Relaxed surfaces of Rh3Cr (P63/mmc)

Miller indices refer to the conventional cell with roughly a = 5.3 Å, c = 4.3 Å. A slab's termination, or an adsorbate's site, needn't be the most stable one. Unless it was free, the lattice is the bulk crystal's, which may come from another functional.

A (0001) slab (8 Cr and 24 Rh atoms, net moment 0.3 μB), relaxed in r2SCAN:
32
Lattice="5.3918 0 0 -2.6959 4.6694 0 0 0 29.3423" pbc="T T F"
Rh 0 1.58 7.19
Cr 2.696 1.556 7.171
Rh -1.328 3.88 7.19
Rh 1.328 3.88 7.19
Cr 0 3.113 9.233
Rh 1.359 0.784 9.309
Rh 4.033 0.784 9.309
Rh 2.696 3.101 9.309
Rh 0 1.57 11.458
Cr 2.696 1.556 11.482
Rh -1.336 3.884 11.458
Rh 1.336 3.884 11.458
Rh 1.359 0.785 13.589
Rh 4.033 0.785 13.589
Cr 0 3.113 13.567
Rh 2.696 3.1 13.589
Rh 0 1.569 15.754
Cr 2.696 1.556 15.775
Rh -1.337 3.885 15.754
Rh 1.337 3.885 15.754
Rh 1.36 0.785 17.884
Rh 4.032 0.785 17.884
Cr 0 3.113 17.86
Rh 2.696 3.099 17.884
Rh 0 1.569 20.033
Rh -1.337 3.885 20.033
Rh 1.337 3.885 20.033
Cr 2.696 1.556 20.109
Rh 1.368 0.79 22.153
Rh 4.024 0.79 22.153
Cr 0 3.113 22.171
Rh 2.696 3.09 22.153

A (0001) slab (8 Cr and 24 Rh atoms), relaxed in r2SCAN:
32
Lattice="5.3918 0 0 -2.6959 4.6694 0 0 0 29.4055" pbc="T T F"
Rh 1.364 0.787 7.214
Rh 4.028 0.787 7.214
Cr 0 3.113 7.214
Rh 2.696 3.095 7.214
Rh 0 1.561 9.35
Cr 2.696 1.556 9.305
Rh -1.344 3.889 9.35
Rh 1.344 3.889 9.35
Rh 1.362 0.786 11.48
Rh 4.03 0.786 11.48
Cr 0 3.113 11.471
Rh 2.696 3.097 11.48
Rh 0 1.568 13.635
Rh -1.338 3.886 13.635
Rh 1.338 3.886 13.635
Cr 2.696 1.556 13.657
Cr 0 3.113 15.749
Rh 1.358 0.784 15.771
Rh 4.034 0.784 15.771
Rh 2.696 3.102 15.771
Rh 0 1.572 17.925
Cr 2.696 1.556 17.935
Rh -1.334 3.883 17.925
Rh 1.334 3.883 17.925
Rh 1.352 0.78 20.056
Rh 4.04 0.78 20.056
Cr 0 3.113 20.101
Rh 2.696 3.108 20.056
Rh 0 1.575 22.192
Cr 2.696 1.556 22.192
Rh -1.332 3.882 22.192
Rh 1.332 3.882 22.192

A (10-10) slab (12 Cr and 36 Rh atoms), relaxed in r2SCAN:
48
Lattice="5.3918 0 0 0 8.5823 0 0 0 26.779" pbc="T T F"
Rh 1.326 3.187 7.295
Rh 4.066 3.187 7.295
Rh 1.326 7.479 7.295
Rh 4.066 7.479 7.295
Rh 0 1.033 7.921
Rh 0 5.324 7.921
Cr 2.696 1.041 7.959
Cr 2.696 5.332 7.959
Cr 0 3.237 9.504
Rh 2.696 3.224 9.507
Cr 0 7.528 9.504
Rh 2.696 7.515 9.507
Rh 1.327 1.066 10.274
Rh 4.064 1.066 10.274
Rh 1.327 5.357 10.274
Rh 4.064 5.357 10.274
Rh 1.333 3.226 11.845
Rh 4.059 3.226 11.845
Rh 1.333 7.518 11.845
Rh 4.059 7.518 11.845
Cr 0 1.047 12.605
Rh 2.696 1.064 12.605
Cr 0 5.338 12.605
Rh 2.696 5.355 12.605
Rh 0 3.227 14.174
Cr 2.696 3.245 14.174
Rh 0 7.518 14.174
Cr 2.696 7.536 14.174
Rh 1.363 1.065 14.934
Rh 4.029 1.065 14.934
Rh 1.363 5.356 14.934
Rh 4.029 5.356 14.934
Rh 1.369 3.225 16.505
Rh 4.023 3.225 16.505
Rh 1.369 7.516 16.505
Rh 4.023 7.516 16.505
Rh 0 1.067 17.272
Cr 2.696 1.054 17.275
Cr 2.696 5.345 17.275
Rh 0 5.358 17.272
Cr 0 3.25 18.82
Cr 0 7.541 18.82
Rh 2.696 3.258 18.858
Rh 2.696 7.549 18.858
Rh 1.37 1.104 19.484
Rh 4.022 1.104 19.484
Rh 1.37 5.395 19.484
Rh 4.022 5.395 19.484

A (20-21) slab (12 Cr and 36 Rh atoms, net moment 1.2 μB), relaxed in r2SCAN:
48
Lattice="5.3918 0 0 2.6959 9.7703 0 0 0 24.9581" pbc="T T F"
Cr 2.696 0.136 7.206
Rh 5.392 0.192 7.261
Rh 4.013 5.032 7.253
Rh 6.77 5.032 7.253
Rh 1.359 2.407 7.543
Rh 4.032 2.407 7.543
Rh 5.392 7.253 7.547
Cr 2.696 7.309 7.551
Rh 5.392 3.944 9.242
Cr 2.696 3.953 9.205
Rh 4.031 8.828 9.222
Rh 6.753 8.828 9.222
Cr 5.392 1.313 9.522
Rh 2.696 1.353 9.564
Rh 4.044 6.21 9.614
Rh 6.74 6.21 9.614
Rh 1.333 2.852 11.266
Rh 4.059 2.852 11.266
Cr 2.696 7.719 11.269
Rh 5.392 7.728 11.292
Rh 1.337 0.229 11.627
Rh 4.054 0.229 11.627
Rh 2.696 5.12 11.62
Cr 5.392 5.124 11.647
Rh 2.696 1.725 13.338
Cr 5.392 1.721 13.311
Rh 4.054 6.616 13.331
Rh 6.729 6.616 13.331
Rh 1.333 3.993 13.692
Rh 4.059 3.993 13.692
Rh 2.696 8.887 13.666
Cr 5.392 8.896 13.689
Rh 1.348 0.635 15.344
Rh 4.044 0.635 15.344
Rh 2.696 5.492 15.394
Cr 5.392 5.531 15.436
Rh 5.392 2.901 15.716
Rh 4.057 7.787 15.736
Rh 6.727 7.787 15.736
Cr 2.696 2.892 15.753
Rh 1.359 4.438 17.415
Rh 4.032 4.438 17.415
Cr 5.392 9.306 17.407
Rh 2.696 9.362 17.411
Rh 1.379 1.813 17.705
Rh 4.013 1.813 17.705
Rh 5.392 6.653 17.697
Cr 2.696 6.709 17.752

A (10-11) slab (16 Cr and 48 Rh atoms), relaxed in r2SCAN with the first 24 atoms held:
64
Lattice="5.3918 0 0 0 12.6834 0 0 0 25.9172" pbc="T T F"
Rh 1.359 4.202 10.835
Rh 4.033 4.202 10.835
Rh 1.337 10.543 10.835
Rh 4.055 10.543 10.835
Rh 0 6.242 11.896
Cr 2.696 6.243 11.916
Cr 0 12.585 11.916
Rh 2.696 12.584 11.896
Rh 0 2.468 12.428
Cr 2.696 2.468 12.408
Cr 0 8.809 12.408
Rh 2.696 8.81 12.428
Rh 1.359 4.509 13.489
Rh 4.033 4.509 13.489
Rh 1.337 10.851 13.489
Rh 4.055 10.851 13.489
Rh 1.337 0.763 13.995
Rh 4.055 0.763 13.995
Rh 1.359 7.105 13.995
Rh 4.033 7.105 13.995
Cr 0 2.805 15.076
Rh 2.696 2.804 15.056
Rh 0 9.146 15.056
Cr 2.696 9.147 15.076
Rh 1.338 4.991 7.29
Rh 4.054 4.991 7.29
Rh 1.358 11.332 7.29
Rh 4.033 11.332 7.29
Rh 1.369 1.278 7.753
Rh 4.023 1.278 7.753
Rh 1.327 7.62 7.753
Rh 4.065 7.62 7.753
Rh 0 3.297 8.701
Cr 2.696 3.324 8.715
Rh 2.696 9.639 8.701
Cr 0 9.666 8.715
Cr 0 5.912 9.203
Cr 2.696 12.254 9.203
Rh 2.696 5.916 9.289
Rh 0 12.257 9.289
Rh 1.353 1.603 10.335
Rh 4.039 1.603 10.335
Rh 1.343 7.945 10.335
Rh 4.049 7.945 10.335
Rh 0 5.342 15.588
Cr 2.696 5.381 15.596
Cr 0 11.723 15.596
Rh 2.696 11.683 15.588
Rh 1.328 1.081 16.627
Rh 4.064 1.081 16.627
Rh 1.368 7.422 16.627
Rh 4.024 7.422 16.627
Rh 1.336 3.672 17.216
Rh 4.055 3.672 17.216
Rh 1.36 10.014 17.216
Rh 4.032 10.014 17.216
Rh 2.696 5.704 18.126
Rh 0 12.046 18.126
Cr 0 5.703 18.189
Cr 2.696 12.045 18.189
Cr 0 1.971 18.647
Cr 2.696 8.313 18.647
Rh 2.696 1.933 18.691
Rh 0 8.274 18.691
